Relaxed surfaces of WZrO4 (P-1)

Miller indices refer to the conventional cell with roughly a = 4.8 Å, b = 5.7 Å, c = 5.3 Å, alpha = 90.0°, beta = 93.8°, gamma = 90.0°. A slab's termination, or an adsorbate's site, needn't be the most stable one. Unless it was free, the lattice is the bulk crystal's, which may come from another functional.

A (110) slab (24 O, 6 W and 6 Zr atoms), relaxed in r2SCAN:
36
Lattice="5.1695 0 0 0.2885 7.3155 0 0 0 25.2622" pbc="T T F"
O 1.412 1.374 6.777
O 1.484 4.691 6.853
Zr 1.605 6.72 7.535
W 1.204 3.024 7.668
O 4.737 2.66 8.32
O 3.297 6.542 8.3
O 0.514 7.056 9.128
O 1.657 3.852 9.377
Zr 3.382 2.694 9.914
O 4.299 4.717 10.228
W 3.944 6.597 10.192
O 2.423 0.934 10.289
O 5.216 2.18 10.94
W 0.531 0.352 11.122
O 2.097 6.059 11.21
Zr 0.95 4.318 11.275
O 2.568 3.225 11.902
O 4.351 7 12.095
O 4.825 4.147 12.826
O 1.099 0.569 13.041
Zr 3.024 6.852 13.643
W 3.211 3.434 13.802
O 3.657 1.59 13.941
O 1.975 5.069 13.85
O 1.283 2.824 14.681
W 5.286 4.463 14.743
O 4.824 6.366 14.744
Zr 0.192 1.062 15.075
O 2.034 0.14 15.603
O 3.633 3.909 15.763
O 0.856 4.626 16.613
W 3.223 0.564 17.091
O 5.016 0.862 17.174
Zr 2.556 4.275 17.333
O 2.619 2.183 17.716
O 3.344 6.099 17.745
